Relaxed surfaces of YCu3O4 (Pm-3n)

Miller indices refer to the conventional cell with roughly a = 5.6 Å. A slab's termination, or an adsorbate's site, needn't be the most stable one. Unless it was free, the lattice is the bulk crystal's, which may come from another functional.

A (211) slab with C added as an adsorbate (CCu48O64Y16), relaxed in RPBE with the first 88 atoms held:
129
Lattice="8.0716 0 0 0 19.7713 0 0 0 24.6203" pbc="T T F"
O 6.134 2.311 6.583
O 1.938 7.254 6.583
O 6.134 12.196 6.583
O 1.938 17.139 6.583
Cu 4.973 0.875 6.988
Cu 3.099 5.818 6.988
Cu 4.973 10.761 6.988
Cu 3.099 15.703 6.988
Cu 5.999 4.096 7.432
Cu 2.073 9.038 7.432
Cu 5.999 13.981 7.432
Cu 2.073 18.924 7.432
O 4.005 4.228 7.59
O 8.004 4.151 7.612
O 0.067 9.094 7.612
O 4.067 9.171 7.59
O 8.004 14.037 7.612
O 4.005 14.114 7.59
O 0.067 18.98 7.612
O 4.067 19.057 7.59
Y 7.899 1.631 7.713
Y 0.173 6.574 7.713
Y 7.899 11.516 7.713
Y 0.173 16.459 7.713
Cu 3.117 2.538 7.944
Cu 4.955 7.481 7.944
Cu 3.117 12.424 7.944
Cu 4.955 17.367 7.944
O 2.074 0.968 8.394
O 5.997 5.911 8.394
O 2.074 10.854 8.394
O 5.997 15.797 8.394
O 6.088 0.784 8.891
O 1.983 5.727 8.891
O 6.088 10.67 8.891
O 1.983 15.613 8.891
Cu 1.009 4.119 9.313
Cu 7.063 9.062 9.313
Cu 1.009 14.005 9.313
Cu 7.063 18.948 9.313
Y 4.036 0 9.895
O 0 2.471 9.895
O 4.036 2.471 9.895
Cu 6.054 2.471 9.895
Y 4.036 4.943 9.895
O 0 7.414 9.895
Cu 2.018 7.414 9.895
O 4.036 7.414 9.895
Y 4.036 9.886 9.895
O 0 12.357 9.895
O 4.036 12.357 9.895
Cu 6.054 12.357 9.895
Y 4.036 14.828 9.895
O 0 17.3 9.895
Cu 2.018 17.3 9.895
O 4.036 17.3 9.895
Cu 1.009 0.824 10.478
Cu 7.063 5.767 10.478
Cu 1.009 10.709 10.478
Cu 7.063 15.652 10.478
O 2.018 4.119 11.06
O 6.054 4.119 11.06
O 2.018 9.062 11.06
O 6.054 9.062 11.06
O 2.018 14.005 11.06
O 6.054 14.005 11.06
O 2.018 18.948 11.06
O 6.054 18.948 11.06
Cu 3.027 2.471 11.643
Cu 5.045 7.414 11.643
Cu 3.027 12.357 11.643
Cu 5.045 17.3 11.643
O 0 0.824 12.225
O 4.036 0.824 12.225
Cu 6.054 0.824 12.225
Y 0 3.295 12.225
O 0 5.767 12.225
Cu 2.018 5.767 12.225
O 4.036 5.767 12.225
Y 0 8.238 12.225
O 0 10.709 12.225
O 4.036 10.709 12.225
Cu 6.054 10.709 12.225
Y 0 13.181 12.225
O 0 15.652 12.225
Cu 2.018 15.652 12.225
O 4.036 15.652 12.225
Y 0 18.124 12.225
Cu 3.02 9.123 12.827
Cu 5.008 14.013 12.789
Cu 5.206 4.459 12.908
Cu 3.075 19.082 12.983
O 2.028 7.457 13.231
O 5.99 12.396 13.222
O 2.181 17.367 13.273
O 6.06 17.131 13.426
O 1.777 2.508 13.502
O 1.913 12.307 13.675
O 5.926 2.901 13.813
O 5.978 7.551 13.813
Cu 0.943 0.812 14.076
Cu 7.061 15.595 14.069
Cu 0.842 10.812 14.171
Y 4.15 11.617 14.425
O 7.949 9.233 14.529
O 7.957 13.944 14.533
O 3.918 13.977 14.538
Y 3.856 16.251 14.455
O 0.133 18.866 14.533
Y 3.679 2.768 14.55
Y 3.693 6.892 14.648
O 3.987 9.27 14.589
Cu 5.989 9.299 14.748
Cu 1.87 14.041 14.708
Cu 6.979 6.4 14.905
C 3.831 19.333 14.896
Cu 6.897 3.921 15.037
Cu 6.412 18.556 14.991
Cu 7.042 12.413 15.182
Cu 0.95 17.236 15.153
O 3.315 4.707 15.289
O 3.73 0.676 15.489
O 4.482 18.347 15.471
Cu 0.879 8.081 15.554
O 2.034 15.771 15.58
O 5.874 11.023 15.657
Cu 1.532 5.187 15.86
O 7.74 5.158 16.081
O 2.194 7.042 16.243

A (110) slab with F added as an adsorbate (Cu36FO48Y12, net moment 0.3 μB), relaxed in r2SCAN with the first 48 atoms held:
97
Lattice="7.9094 0 0 -0.0126 11.1899 0 0 0 26.1976" pbc="T T F"
O 4.116 1.397 6.574
Cu 5.931 1.38 6.567
O 7.751 1.37 6.574
O 4.108 4.164 6.591
Cu 5.923 4.175 6.58
O 7.743 4.195 6.583
O 4.11 6.992 6.574
Cu 5.925 6.975 6.567
O 7.744 6.965 6.574
O 4.102 9.759 6.591
Cu 5.917 9.77 6.58
O 7.736 9.79 6.583
Cu 3.098 2.777 7.319
Cu 0.843 5.583 7.315
Cu 3.092 8.372 7.319
Cu 0.837 11.178 7.315
Y 0.081 2.785 8.24
Y 3.862 5.584 8.245
Y 0.075 8.38 8.24
Y 3.856 11.179 8.245
O 1.967 1.378 8.316
O 1.966 4.186 8.335
O 1.961 6.973 8.316
O 1.96 9.781 8.335
O 5.931 1.397 8.56
O 5.93 4.205 8.584
O 5.924 6.992 8.56
O 5.924 9.8 8.584
Cu 4.948 2.798 9.442
Cu 4.942 8.393 9.442
Cu 6.918 0.003 9.452
Cu 6.912 5.598 9.452
O 0.011 1.387 10.364
Cu 1.98 1.402 10.366
O 3.949 1.412 10.358
O 0 4.183 10.381
Cu 1.968 4.193 10.373
O 3.937 4.208 10.375
O 0.005 6.982 10.364
Cu 1.974 6.997 10.366
O 3.942 7.007 10.358
O -0.006 9.778 10.381
Cu 1.962 9.788 10.373
O 3.931 9.803 10.375
Cu 4.937 0 11.357
Cu 6.915 2.792 11.357
Cu 4.931 5.594 11.357
Cu 6.909 8.387 11.357
O 5.92 1.401 12.244
O 5.917 4.188 12.266
O 5.926 6.994 12.253
Y 3.981 8.394 12.339
O 5.925 9.785 12.271
Y 7.875 0.016 12.373
O 1.989 1.42 12.409
Y 4.003 2.792 12.365
O 1.987 4.173 12.399
Y 7.868 5.577 12.372
O 1.974 6.983 12.385
O 1.965 9.787 12.366
Cu 3.036 0.011 13.315
Cu 3.031 5.58 13.312
Cu 0.926 8.39 13.333
Cu 0.939 2.796 13.442
O 7.845 1.331 14.277
O 7.837 4.26 14.276
O 4.083 1.431 14.421
O 4.073 4.173 14.418
O 4.046 7.016 14.361
Cu 5.929 6.993 14.413
O 7.804 6.965 14.416
O 4.047 9.768 14.366
Cu 5.927 9.787 14.42
O 7.802 9.814 14.419
Cu 5.985 1.43 14.48
Cu 5.977 4.166 14.473
Cu 0.903 0.076 15.348
Cu 2.995 2.802 15.325
Cu 2.975 8.396 15.281
Cu 0.895 5.504 15.351
Y 3.728 5.64 16.212
O 1.953 6.967 16.19
Y 0.256 8.388 16.245
O 1.95 9.813 16.211
Y 3.721 11.148 16.212
O 2.043 1.38 16.299
O 2.04 4.218 16.315
Cu 5.954 1.378 17.844
Y 1.22 2.789 17.766
Cu 5.948 4.204 17.84
O 7.043 2.794 17.86
O 4.844 5.612 17.982
Cu 5.977 6.998 17.987
Cu 5.975 9.771 17.984
O 4.842 11.156 17.98
O 7.111 8.385 18.07
F 2.303 2.757 19.45

A (110) slab with F added as an adsorbate (Cu36FO48Y12, net moment 0.7 μB), relaxed in r2SCAN with the first 48 atoms held:
97
Lattice="7.9094 0 0 -0.0126 11.1899 0 0 0 26.1976" pbc="T T F"
O 4.116 1.397 6.574
Cu 5.931 1.38 6.567
O 7.751 1.37 6.574
O 4.108 4.164 6.591
Cu 5.923 4.175 6.58
O 7.743 4.195 6.583
O 4.11 6.992 6.574
Cu 5.925 6.975 6.567
O 7.744 6.965 6.574
O 4.102 9.759 6.591
Cu 5.917 9.77 6.58
O 7.736 9.79 6.583
Cu 3.098 2.777 7.319
Cu 0.843 5.583 7.315
Cu 3.092 8.372 7.319
Cu 0.837 11.178 7.315
Y 0.081 2.785 8.24
Y 3.862 5.584 8.245
Y 0.075 8.38 8.24
Y 3.856 11.179 8.245
O 1.967 1.378 8.316
O 1.966 4.186 8.335
O 1.961 6.973 8.316
O 1.96 9.781 8.335
O 5.931 1.397 8.56
O 5.93 4.205 8.584
O 5.924 6.992 8.56
O 5.924 9.8 8.584
Cu 4.948 2.798 9.442
Cu 4.942 8.393 9.442
Cu 6.918 0.003 9.452
Cu 6.912 5.598 9.452
O 0.011 1.387 10.364
Cu 1.98 1.402 10.366
O 3.949 1.412 10.358
O 0 4.183 10.381
Cu 1.968 4.193 10.373
O 3.937 4.208 10.375
O 0.005 6.982 10.364
Cu 1.974 6.997 10.366
O 3.942 7.007 10.358
O -0.006 9.778 10.381
Cu 1.962 9.788 10.373
O 3.931 9.803 10.375
Cu 4.937 0 11.357
Cu 6.915 2.792 11.357
Cu 4.931 5.594 11.357
Cu 6.909 8.387 11.357
O 5.926 1.402 12.261
Y 3.954 2.783 12.324
O 1.959 4.192 12.327
O 5.953 4.195 12.345
Y 7.894 5.606 12.34
O 5.932 6.991 12.258
O 5.923 9.784 12.279
Y 7.85 0.008 12.367
O 1.937 1.397 12.383
O 2.004 6.983 12.4
Y 3.996 8.384 12.352
O 1.958 9.783 12.367
Cu 0.936 2.8 13.337
Cu 3.027 5.586 13.306
Cu 0.939 8.404 13.338
Cu 2.986 11.165 13.291
O 3.97 1.372 14.336
Cu 5.931 4.125 14.336
O 3.98 4.159 14.258
Cu 5.875 1.364 14.438
O 7.758 1.425 14.449
O -0.002 4.244 14.359
O 4.1 6.977 14.442
Cu 5.969 7.033 14.425
O 7.842 6.993 14.401
O 4.032 9.758 14.409
O 7.791 9.82 14.432
Cu 5.909 9.802 14.471
Cu 2.977 2.807 15.284
Cu 1.037 5.631 15.286
Cu 0.845 0.038 15.386
Cu 3.05 8.376 15.363
Y 3.614 0.051 16.193
O 1.879 1.451 16.242
O 2.034 4.237 16.224
Y 0.221 2.984 16.298
O 5.848 3.952 16.292
Y 3.865 5.538 16.277
O 2.045 6.98 16.25
Y 0.284 8.394 16.261
O 1.946 9.804 16.255
Cu 5.347 2.336 16.977
O 4.966 0.737 17.704
Cu 6.051 10.492 17.725
O 6.979 8.971 17.902
Cu 5.848 7.567 17.97
O 4.855 6.086 18.086
Cu 6.302 4.971 18.17
F 7.734 3.753 18.299

A (110) slab with F added as an adsorbate (Cu36FO48Y12), relaxed in r2SCAN with the first 48 atoms held:
97
Lattice="7.9094 0 0 -0.0126 11.1899 0 0 0 26.1976" pbc="T T F"
O 4.116 1.397 6.574
Cu 5.931 1.38 6.567
O 7.751 1.37 6.574
O 4.108 4.164 6.591
Cu 5.923 4.175 6.58
O 7.743 4.195 6.583
O 4.11 6.992 6.574
Cu 5.925 6.975 6.567
O 7.744 6.965 6.574
O 4.102 9.759 6.591
Cu 5.917 9.77 6.58
O 7.736 9.79 6.583
Cu 3.098 2.777 7.319
Cu 0.843 5.583 7.315
Cu 3.092 8.372 7.319
Cu 0.837 11.178 7.315
Y 0.081 2.785 8.24
Y 3.862 5.584 8.245
Y 0.075 8.38 8.24
Y 3.856 11.179 8.245
O 1.967 1.378 8.316
O 1.966 4.186 8.335
O 1.961 6.973 8.316
O 1.96 9.781 8.335
O 5.931 1.397 8.56
O 5.93 4.205 8.584
O 5.924 6.992 8.56
O 5.924 9.8 8.584
Cu 4.948 2.798 9.442
Cu 4.942 8.393 9.442
Cu 6.918 0.003 9.452
Cu 6.912 5.598 9.452
O 0.011 1.387 10.364
Cu 1.98 1.402 10.366
O 3.949 1.412 10.358
O 0 4.183 10.381
Cu 1.968 4.193 10.373
O 3.937 4.208 10.375
O 0.005 6.982 10.364
Cu 1.974 6.997 10.366
O 3.942 7.007 10.358
O -0.006 9.778 10.381
Cu 1.962 9.788 10.373
O 3.931 9.803 10.375
Cu 4.937 0 11.357
Cu 6.915 2.792 11.357
Cu 4.931 5.594 11.357
Cu 6.909 8.387 11.357
O 5.921 6.993 12.246
O 5.931 1.398 12.262
O 5.934 4.192 12.282
Y 3.963 8.391 12.346
O 5.923 9.784 12.25
Y 7.853 11.188 12.35
O 1.997 1.391 12.405
Y 4.008 2.794 12.37
O 1.986 4.195 12.383
Y 7.865 5.598 12.355
O 1.96 6.987 12.385
O 1.941 9.8 12.363
Cu 3.017 0.01 13.339
Cu 0.949 2.798 13.341
Cu 3.022 5.584 13.332
Cu 0.915 8.396 13.335
O 3.992 9.784 14.294
O 4.078 1.383 14.445
O 7.821 1.394 14.411
O 4.077 4.18 14.44
O 7.828 4.204 14.423
O 4.025 7.003 14.365
Cu 5.903 6.978 14.403
O 7.776 6.964 14.385
Cu 5.876 9.82 14.38
O 7.751 9.82 14.382
Cu 5.944 1.386 14.474
Cu 5.949 4.195 14.471
Cu 0.92 0.009 15.303
Cu 0.929 5.59 15.319
Cu 2.95 8.407 15.273
Cu 3.079 2.774 15.366
O 2.029 1.359 16.217
O 2.036 4.207 16.237
O 1.92 6.994 16.188
O 1.858 9.814 16.175
Y 0.337 2.799 16.279
Y 3.708 5.687 16.282
Y 0.193 8.4 16.263
Y 3.735 11.019 16.357
F 4.279 8.871 16.864
Cu 6.04 1.63 18.026
Cu 6.049 4.374 17.995
O 4.88 5.731 18.02
O 4.943 0.236 18.053
O 7.2 3.002 18.085
Cu 6.003 7.14 18.073
O 7.129 8.552 18.111
Cu 6.105 10.042 18.112

A (110) slab with S added as an adsorbate (Cu36O48SY12, net moment 1.7 μB), relaxed in r2SCAN with the first 48 atoms held:
97
Lattice="7.9094 0 0 -0.0126 11.1899 0 0 0 26.1976" pbc="T T F"
Cu 5.926 1.397 5.699
O 7.047 2.797 5.653
Cu 5.923 4.195 5.703
O 4.799 5.592 5.652
Cu 5.92 6.992 5.7
O 7.039 8.392 5.653
Cu 5.916 9.79 5.703
O 4.792 11.187 5.652
Y 3.694 0.003 7.438
Y 0.245 2.794 7.441
O 1.963 4.2 7.438
Y 3.687 5.598 7.438
Y 0.239 8.389 7.442
O 1.957 9.795 7.438
O 1.968 1.396 7.461
O 1.962 6.991 7.461
Cu 3.008 2.804 8.359
Cu 0.92 5.59 8.354
Cu 3.001 8.399 8.359
Cu 0.914 11.185 8.354
O 4.035 1.416 9.285
Cu 5.925 1.394 9.261
O 7.814 1.379 9.283
O 4.037 4.186 9.277
Cu 5.923 4.198 9.253
O 7.81 4.21 9.277
O 4.028 7.011 9.285
Cu 5.918 6.989 9.261
O 7.808 6.974 9.283
O 4.03 9.781 9.277
Cu 5.917 9.793 9.253
O 7.804 9.805 9.277
Cu 2.972 0 10.358
Cu 0.988 2.803 10.358
Cu 2.966 5.595 10.358
Cu 0.982 8.398 10.358
Y 0 0 11.349
O 1.977 1.4 11.349
Y 3.952 2.797 11.349
O 1.974 4.201 11.332
O 5.926 4.195 11.349
Y -0.006 5.595 11.349
O 1.971 6.995 11.349
Y 3.945 8.392 11.349
O 1.967 9.796 11.332
O 5.92 9.79 11.349
O 5.929 1.394 11.366
O 5.923 6.989 11.366
Cu 6.916 2.799 12.343
Cu 4.937 5.59 12.314
Cu 4.925 11.175 12.331
Cu 6.897 8.389 12.352
O 0.037 4.229 13.25
O 3.938 7.021 13.245
O 0.016 1.38 13.267
O 3.911 1.401 13.304
O 3.911 4.198 13.28
O 0.048 6.996 13.297
Cu 2.003 6.986 13.347
O 3.881 9.767 13.268
O 7.884 9.801 13.282
Cu 1.954 1.427 13.359
Cu 1.969 4.204 13.356
Cu 1.928 9.811 13.351
Cu 6.893 0.004 14.246
Cu 4.964 2.796 14.189
Cu 6.919 5.628 14.226
Cu 4.89 8.388 14.275
O 5.965 4.184 15.024
O 5.919 1.413 15.105
O 5.875 7.004 15.174
O 5.789 9.832 15.193
Y 3.853 0.069 15.311
Y 4.027 5.524 15.315
O 1.96 9.861 15.333
O 1.971 1.428 15.379
O 2.031 4.165 15.371
O 2.092 6.908 15.355
Y 0.057 2.822 15.467
Y 0.011 8.334 15.467
Cu 0.853 0.014 16.327
Cu 2.965 8.261 16.31
Cu 3.147 2.821 16.409
Cu 1.007 5.534 16.374
O 4.1 1.309 17.087
Cu 5.924 1.351 17.105
O 7.736 1.381 17.094
O 7.801 4.224 17.123
O 4.156 4.321 17.097
O 0.125 6.952 17.13
O 7.769 9.794 17.069
Cu 5.988 4.349 17.215
Cu 5.938 9.733 17.18
O 4.018 9.319 17.481
Cu 6.41 6.787 17.865
O 4.833 7.249 18.751
S 4.714 8.771 18.841

A (110) slab with S added as an adsorbate (Cu36O48SY12, net moment 3.1 μB), relaxed in r2SCAN with the first 48 atoms held:
97
Lattice="7.9094 0 0 -0.0126 11.1899 0 0 0 26.1976" pbc="T T F"
Cu 5.926 1.397 5.699
O 7.047 2.797 5.653
Cu 5.923 4.195 5.703
O 4.799 5.592 5.652
Cu 5.92 6.992 5.7
O 7.039 8.392 5.653
Cu 5.916 9.79 5.703
O 4.792 11.187 5.652
Y 3.694 0.003 7.438
Y 0.245 2.794 7.441
O 1.963 4.2 7.438
Y 3.687 5.598 7.438
Y 0.239 8.389 7.442
O 1.957 9.795 7.438
O 1.968 1.396 7.461
O 1.962 6.991 7.461
Cu 3.008 2.804 8.359
Cu 0.92 5.59 8.354
Cu 3.001 8.399 8.359
Cu 0.914 11.185 8.354
O 4.035 1.416 9.285
Cu 5.925 1.394 9.261
O 7.814 1.379 9.283
O 4.037 4.186 9.277
Cu 5.923 4.198 9.253
O 7.81 4.21 9.277
O 4.028 7.011 9.285
Cu 5.918 6.989 9.261
O 7.808 6.974 9.283
O 4.03 9.781 9.277
Cu 5.917 9.793 9.253
O 7.804 9.805 9.277
Cu 2.972 0 10.358
Cu 0.988 2.803 10.358
Cu 2.966 5.595 10.358
Cu 0.982 8.398 10.358
Y 0 0 11.349
O 1.977 1.4 11.349
Y 3.952 2.797 11.349
O 1.974 4.201 11.332
O 5.926 4.195 11.349
Y -0.006 5.595 11.349
O 1.971 6.995 11.349
Y 3.945 8.392 11.349
O 1.967 9.796 11.332
O 5.92 9.79 11.349
O 5.929 1.394 11.366
O 5.923 6.989 11.366
Cu 6.913 2.795 12.347
Cu 4.924 5.588 12.342
Cu 6.904 8.394 12.346
Cu 4.93 11.185 12.302
O 0.029 4.209 13.245
O 0.034 6.992 13.244
O 0.036 1.382 13.293
O 3.925 1.404 13.274
O 3.89 4.183 13.263
O 3.907 7.02 13.27
O 0.009 9.807 13.283
O 3.894 9.808 13.263
Cu 1.977 1.405 13.355
Cu 1.956 4.206 13.35
Cu 1.969 6.995 13.352
Cu 1.95 9.792 13.358
Cu 4.928 2.821 14.238
Cu 6.925 5.612 14.191
Cu 4.923 8.383 14.222
Cu 6.901 0.015 14.254
O 5.934 4.234 15.07
O 5.934 6.989 15.069
O 5.858 9.793 15.129
Y 3.993 0 15.206
O 5.869 1.416 15.152
O 1.944 4.208 15.346
O 2.074 1.398 15.389
O 1.924 6.97 15.351
O 2.065 9.791 15.389
Y 0.043 2.766 15.458
Y 3.883 5.61 15.474
Y 0.024 8.416 15.454
Cu 3.059 2.774 16.336
Cu 0.808 5.596 16.327
Cu 3.045 8.411 16.332
Cu 0.994 11.189 16.471
O 7.864 1.391 17.141
O 4.099 4.108 17.069
Cu 5.918 4.148 17.089
O 7.736 4.203 17.086
Cu 5.924 7.043 17.133
O 7.74 6.986 17.097
O 4.101 7.09 17.07
O 7.842 9.797 17.133
Cu 6.068 1.289 17.346
Cu 6.049 9.898 17.322
O 4.134 1.251 17.409
O 4.122 9.947 17.395
S 3.417 0 18.182

A (110) slab with S added as an adsorbate (Cu36O48SY12, net moment 0.3 μB), relaxed in r2SCAN with the first 48 atoms held:
97
Lattice="7.9094 0 0 -0.0126 11.1899 0 0 0 26.1976" pbc="T T F"
O 4.116 1.397 6.574
Cu 5.931 1.38 6.567
O 7.751 1.37 6.574
O 4.108 4.164 6.591
Cu 5.923 4.175 6.58
O 7.743 4.195 6.583
O 4.11 6.992 6.574
Cu 5.925 6.975 6.567
O 7.744 6.965 6.574
O 4.102 9.759 6.591
Cu 5.917 9.77 6.58
O 7.736 9.79 6.583
Cu 3.098 2.777 7.319
Cu 0.843 5.583 7.315
Cu 3.092 8.372 7.319
Cu 0.837 11.178 7.315
Y 0.081 2.785 8.24
Y 3.862 5.584 8.245
Y 0.075 8.38 8.24
Y 3.856 11.179 8.245
O 1.967 1.378 8.316
O 1.966 4.186 8.335
O 1.961 6.973 8.316
O 1.96 9.781 8.335
O 5.931 1.397 8.56
O 5.93 4.205 8.584
O 5.924 6.992 8.56
O 5.924 9.8 8.584
Cu 4.948 2.798 9.442
Cu 4.942 8.393 9.442
Cu 6.918 0.003 9.452
Cu 6.912 5.598 9.452
O 0.011 1.387 10.364
Cu 1.98 1.402 10.366
O 3.949 1.412 10.358
O 0 4.183 10.381
Cu 1.968 4.193 10.373
O 3.937 4.208 10.375
O 0.005 6.982 10.364
Cu 1.974 6.997 10.366
O 3.942 7.007 10.358
O -0.006 9.778 10.381
Cu 1.962 9.788 10.373
O 3.931 9.803 10.375
Cu 4.937 0 11.357
Cu 6.915 2.792 11.357
Cu 4.931 5.594 11.357
Cu 6.909 8.387 11.357
O 1.998 1.382 12.349
O 5.929 1.408 12.318
Y 3.978 2.804 12.339
O 5.924 4.19 12.276
O 5.921 6.988 12.26
Y 3.981 8.385 12.348
O 1.985 9.8 12.343
O 5.923 9.775 12.326
Y -0.001 11.179 12.314
O 1.957 4.195 12.377
Y 7.843 5.596 12.36
O 1.958 6.987 12.396
Cu 0.942 2.802 13.306
Cu 3.003 5.593 13.33
Cu 0.94 8.38 13.315
Cu 3.007 11.187 13.321
Cu 5.938 1.274 14.326
O 3.995 1.441 14.32
O 7.882 1.388 14.287
O 3.984 9.742 14.339
O 7.87 9.776 14.313
O 4.021 4.188 14.413
O 7.763 4.193 14.432
O 4.02 6.999 14.42
O 7.761 6.967 14.434
Cu 5.924 9.888 14.368
Cu 5.893 4.213 14.459
Cu 5.892 6.972 14.465
Cu 0.985 11.171 15.238
Cu 2.972 2.793 15.28
Cu 2.972 8.391 15.294
Cu 0.854 5.577 15.365
O 5.954 0.053 15.806
O 1.998 1.374 16.166
Y 0.218 2.705 16.239
O 1.912 4.165 16.239
O 1.914 6.999 16.22
Y 0.22 8.45 16.245
O 1.993 9.794 16.2
Y 3.792 0.002 16.337
Y 3.621 5.585 16.268
O 6.934 2.716 17.949
Cu 5.873 4.159 17.933
Cu 5.862 7.024 17.933
O 6.915 8.473 17.941
O 4.79 5.587 18.009
Cu 5.704 1.439 18.394
Cu 5.69 9.751 18.389
S 4.269 0 18.975

A (110) slab with S added as an adsorbate (Cu36O48SY12, net moment 1.9 μB), relaxed in r2SCAN with the first 48 atoms held:
97
Lattice="7.9094 0 0 -0.0126 11.1899 0 0 0 26.1976" pbc="T T F"
Cu 5.926 1.397 5.699
O 7.047 2.797 5.653
Cu 5.923 4.195 5.703
O 4.799 5.592 5.652
Cu 5.92 6.992 5.7
O 7.039 8.392 5.653
Cu 5.916 9.79 5.703
O 4.792 11.187 5.652
Y 3.694 0.003 7.438
Y 0.245 2.794 7.441
O 1.963 4.2 7.438
Y 3.687 5.598 7.438
Y 0.239 8.389 7.442
O 1.957 9.795 7.438
O 1.968 1.396 7.461
O 1.962 6.991 7.461
Cu 3.008 2.804 8.359
Cu 0.92 5.59 8.354
Cu 3.001 8.399 8.359
Cu 0.914 11.185 8.354
O 4.035 1.416 9.285
Cu 5.925 1.394 9.261
O 7.814 1.379 9.283
O 4.037 4.186 9.277
Cu 5.923 4.198 9.253
O 7.81 4.21 9.277
O 4.028 7.011 9.285
Cu 5.918 6.989 9.261
O 7.808 6.974 9.283
O 4.03 9.781 9.277
Cu 5.917 9.793 9.253
O 7.804 9.805 9.277
Cu 2.972 0 10.358
Cu 0.988 2.803 10.358
Cu 2.966 5.595 10.358
Cu 0.982 8.398 10.358
Y 0 0 11.349
O 1.977 1.4 11.349
Y 3.952 2.797 11.349
O 1.974 4.201 11.332
O 5.926 4.195 11.349
Y -0.006 5.595 11.349
O 1.971 6.995 11.349
Y 3.945 8.392 11.349
O 1.967 9.796 11.332
O 5.92 9.79 11.349
O 5.929 1.394 11.366
O 5.923 6.989 11.366
Cu 6.916 2.798 12.344
Cu 4.929 5.593 12.316
Cu 6.902 8.393 12.343
Cu 4.927 11.176 12.321
O 3.906 7.023 13.243
O 3.876 9.769 13.24
O 0.037 1.382 13.265
O 3.935 1.401 13.304
O 0.023 4.23 13.256
Cu 1.964 4.199 13.349
O 3.915 4.203 13.29
O 0.022 7.002 13.298
O 0.006 9.801 13.289
Cu 1.98 1.415 13.359
Cu 1.968 6.991 13.353
Cu 1.945 9.808 13.358
Cu 6.91 0.005 14.234
Cu 4.97 2.803 14.214
Cu 6.904 5.633 14.233
Cu 4.865 8.398 14.244
O 5.964 1.42 15.108
O 5.962 4.205 15.072
O 5.809 9.81 15.124
O 5.812 7.003 15.165
Y 3.968 0.05 15.313
Y 3.965 5.543 15.315
O 2.064 6.887 15.334
O 2.062 9.889 15.348
O 2.012 1.427 15.37
O 2.015 4.16 15.35
Y 7.706 8.409 15.449
Y 0.086 2.807 15.459
Cu 0.953 0.04 16.337
Cu 0.955 5.563 16.334
Cu 3.16 2.794 16.382
Cu 2.656 8.377 16.425
O 4.147 1.303 17.075
Cu 5.977 1.302 17.119
O 7.792 1.374 17.104
O 7.786 4.233 17.095
O 4.139 4.286 17.067
Cu 5.97 4.295 17.122
O 0.081 7.005 17.097
O 0.062 9.794 17.105
Cu 6.327 6.951 17.752
Cu 6.321 9.841 17.785
O 4.579 7.128 18.3
S 3.708 8.39 18.286
O 4.565 9.664 18.295

A (110) slab with S added as an adsorbate (Cu36O48SY12, net moment 0.1 μB), relaxed in r2SCAN with the first 48 atoms held:
97
Lattice="7.9094 0 0 -0.0126 11.1899 0 0 0 26.1976" pbc="T T F"
O 4.116 1.397 6.574
Cu 5.931 1.38 6.567
O 7.751 1.37 6.574
O 4.108 4.164 6.591
Cu 5.923 4.175 6.58
O 7.743 4.195 6.583
O 4.11 6.992 6.574
Cu 5.925 6.975 6.567
O 7.744 6.965 6.574
O 4.102 9.759 6.591
Cu 5.917 9.77 6.58
O 7.736 9.79 6.583
Cu 3.098 2.777 7.319
Cu 0.843 5.583 7.315
Cu 3.092 8.372 7.319
Cu 0.837 11.178 7.315
Y 0.081 2.785 8.24
Y 3.862 5.584 8.245
Y 0.075 8.38 8.24
Y 3.856 11.179 8.245
O 1.967 1.378 8.316
O 1.966 4.186 8.335
O 1.961 6.973 8.316
O 1.96 9.781 8.335
O 5.931 1.397 8.56
O 5.93 4.205 8.584
O 5.924 6.992 8.56
O 5.924 9.8 8.584
Cu 4.948 2.798 9.442
Cu 4.942 8.393 9.442
Cu 6.918 0.003 9.452
Cu 6.912 5.598 9.452
O 0.011 1.387 10.364
Cu 1.98 1.402 10.366
O 3.949 1.412 10.358
O 0 4.183 10.381
Cu 1.968 4.193 10.373
O 3.937 4.208 10.375
O 0.005 6.982 10.364
Cu 1.974 6.997 10.366
O 3.942 7.007 10.358
O -0.006 9.778 10.381
Cu 1.962 9.788 10.373
O 3.931 9.803 10.375
Cu 4.937 0 11.357
Cu 6.915 2.792 11.357
Cu 4.931 5.594 11.357
Cu 6.909 8.387 11.357
O 5.947 1.399 12.283
Y 3.936 2.796 12.324
O 1.919 4.181 12.346
O 5.943 4.189 12.302
O 5.931 6.993 12.264
O 5.929 9.785 12.28
Y 7.873 0.007 12.361
O 1.924 1.402 12.36
Y 7.866 5.585 12.362
O 1.985 6.998 12.389
Y 4.007 8.387 12.359
O 1.976 9.779 12.374
Cu 2.987 5.616 13.291
Cu 0.943 8.391 13.344
Cu 2.984 11.162 13.289
Cu 0.921 2.795 13.368
O 3.956 1.352 14.232
O 3.949 4.242 14.23
Cu 5.888 1.435 14.372
O 7.833 1.364 14.426
Cu 5.883 4.145 14.373
O 7.829 4.219 14.421
O 7.842 6.975 14.43
O 4.092 9.782 14.44
O 7.839 9.801 14.431
O 4.104 7.011 14.454
Cu 5.97 7.002 14.47
Cu 5.963 9.783 14.462
Cu 3.003 2.803 15.283
Cu 0.969 5.586 15.332
Cu 0.966 11.187 15.331
Cu 3.102 8.398 15.378
O 1.991 1.385 16.242
O 2.054 6.973 16.236
Y 3.776 0.081 16.257
S 5.383 2.818 16.302
O 1.981 4.216 16.261
Y 3.77 5.519 16.259
Y 0.347 8.39 16.272
O 2.054 9.811 16.26
Y 0.299 2.794 16.376
O 4.97 0.053 18.018
O 4.957 5.548 18.029
Cu 6.027 6.977 17.996
O 7.125 8.395 18.046
Cu 6.028 9.814 17.989
Cu 6.142 1.45 18.193
Cu 6.131 4.149 18.189
O 7.382 2.804 18.386
